Relaxed structures: monolayer HfSe2 on Re(10-10)

The learned potential PET-MAD placed the sheet on the contact. DFT then relaxed the sheet and the contact's outer planes.

The sheet on a slab of the contact (Hf12Re120Se24), relaxed in r2SCAN+rVV10:
156
Lattice="-5.6317 -9.7544 0 11.2634 -6.5029 0 0 0 29.6758" pbc="T T F"
Re 4.458 -13.954 7.106
Re 0.704 -11.787 7.106
Re 5.866 -11.516 7.106
Re -3.05 -9.619 7.106
Re 2.112 -9.348 7.106
Re 7.274 -9.077 7.106
Re -1.643 -7.18 7.106
Re 3.52 -6.909 7.106
Re 8.682 -6.638 7.106
Re -0.235 -4.742 7.106
Re 4.928 -4.471 7.106
Re 1.173 -2.303 7.106
Re 3.285 -11.651 7.766
Re -0.469 -9.483 7.766
Re 4.693 -9.213 7.766
Re -4.224 -7.316 7.766
Re 0.939 -7.045 7.766
Re 6.101 -6.774 7.766
Re -2.816 -4.877 7.766
Re 2.346 -4.606 7.766
Re 7.509 -4.335 7.766
Re -1.408 -2.439 7.766
Re 3.755 -2.168 7.766
Re 0 0 7.766
Re 5.162 -12.735 9.37
Re 1.408 -10.567 9.37
Re 6.57 -10.296 9.37
Re -2.346 -8.4 9.37
Re 2.816 -8.129 9.37
Re 7.978 -7.858 9.37
Re -0.939 -5.961 9.37
Re 4.224 -5.69 9.37
Re 9.386 -5.419 9.37
Re 0.469 -3.522 9.37
Re 5.632 -3.252 9.37
Re 1.877 -1.084 9.37
Re 2.581 -12.87 10.129
Re -1.173 -10.703 10.129
Re 3.989 -10.432 10.129
Re -4.928 -8.535 10.129
Re 0.235 -8.264 10.129
Re 5.397 -7.993 10.129
Re -3.52 -6.096 10.129
Re 1.643 -5.825 10.129
Re 6.805 -5.555 10.129
Re -2.112 -3.658 10.129
Re 3.05 -3.387 10.129
Re -0.704 -1.219 10.129
Re 4.458 -13.954 11.759
Re 0.704 -11.787 11.759
Re 5.866 -11.516 11.759
Re -3.05 -9.619 11.759
Re 2.112 -9.348 11.759
Re 7.274 -9.077 11.759
Re -1.643 -7.18 11.759
Re 3.52 -6.909 11.759
Re 8.682 -6.638 11.759
Re -0.235 -4.742 11.759
Re 4.928 -4.471 11.759
Re 1.173 -2.303 11.759
Re 3.285 -11.651 12.524
Re -0.469 -9.483 12.524
Re 4.693 -9.213 12.524
Re -4.224 -7.316 12.524
Re 0.939 -7.045 12.524
Re 6.101 -6.774 12.524
Re -2.816 -4.877 12.524
Re 2.346 -4.606 12.524
Re 7.509 -4.335 12.524
Re -1.408 -2.439 12.524
Re 3.755 -2.168 12.524
Re 0 0 12.524
Re 5.162 -12.735 14.139
Re 1.408 -10.567 14.139
Re 6.57 -10.296 14.139
Re -2.346 -8.4 14.139
Re 2.816 -8.129 14.139
Re 7.978 -7.858 14.139
Re -0.939 -5.961 14.139
Re 4.224 -5.69 14.139
Re 9.386 -5.419 14.139
Re 0.469 -3.522 14.139
Re 5.632 -3.252 14.139
Re 1.877 -1.084 14.139
Re 2.581 -12.87 14.924
Re -1.173 -10.703 14.924
Re 3.989 -10.432 14.924
Re -4.928 -8.535 14.924
Re 0.235 -8.264 14.924
Re 5.397 -7.993 14.924
Re -3.52 -6.096 14.924
Re 1.643 -5.825 14.924
Re 6.805 -5.555 14.924
Re -2.112 -3.658 14.924
Re 3.05 -3.387 14.924
Re -0.704 -1.219 14.924
Re -3.066 -9.61 16.442
Re 7.276 -9.078 16.433
Re 3.531 -6.916 16.444
Re -0.227 -4.746 16.445
Re 4.466 -13.959 16.489
Re 0.707 -11.789 16.453
Re 5.869 -11.514 16.479
Re 2.106 -9.356 16.451
Re -1.644 -7.167 16.471
Re 8.682 -6.642 16.479
Re 4.931 -4.462 16.451
Re 1.16 -2.308 16.471
Re 3.239 -11.606 17.218
Re 4.705 -9.209 17.227
Re 0.989 -7.065 17.206
Re 6.104 -6.786 17.227
Re 2.389 -4.64 17.205
Re 7.447 -4.318 17.218
Re 8.403 -11.372 17.318
Re -0.47 -9.476 17.263
Re 9.826 -8.907 17.319
Re 3.747 -2.171 17.263
Re -4.189 -7.337 17.394
Re 0.035 -0.019 17.394
Se -2.115 -8.086 18.891
Se -0.685 -4.483 18.883
Se 1.719 -1.443 18.891
Se 4.633 -14.059 19.017
Se 6.457 -10.756 18.997
Se 8.317 -7.534 18.997
Se -0.458 -11.118 19.393
Se 4.772 -7.635 19.426
Se 1.329 -7.869 19.51
Se 3.253 -4.536 19.511
Se 2.895 -10.921 19.599
Se 6.679 -4.367 19.599
Hf -4.474 -8.798 20.031
Hf -2.746 -5.772 20.128
Hf -0.601 -2.055 20.129
Hf 1.183 -5.563 20.814
Hf 4.911 -12.104 20.858
Hf 6.736 -8.77 20.893
Hf 8.71 -5.521 20.859
Hf -0.644 -8.889 21.007
Hf 3.149 -2.316 21.006
Hf 3.076 -8.8 21.22
Hf 4.932 -5.584 21.219
Hf 1.221 -12.088 21.291
Se 8.845 -9.986 21.648
Se 6.915 -13.29 21.922
Se 10.741 -6.661 21.921
Se -0.91 -6.532 22.093
Se 0.976 -3.265 22.094
Se -2.769 -9.783 22.169
Se 5.074 -9.988 22.5
Se 6.96 -6.721 22.501
Se 3.231 -13.248 22.557
Se 2.899 -6.554 22.622
Se 1.134 -9.836 22.715
Se 4.859 -3.384 22.715
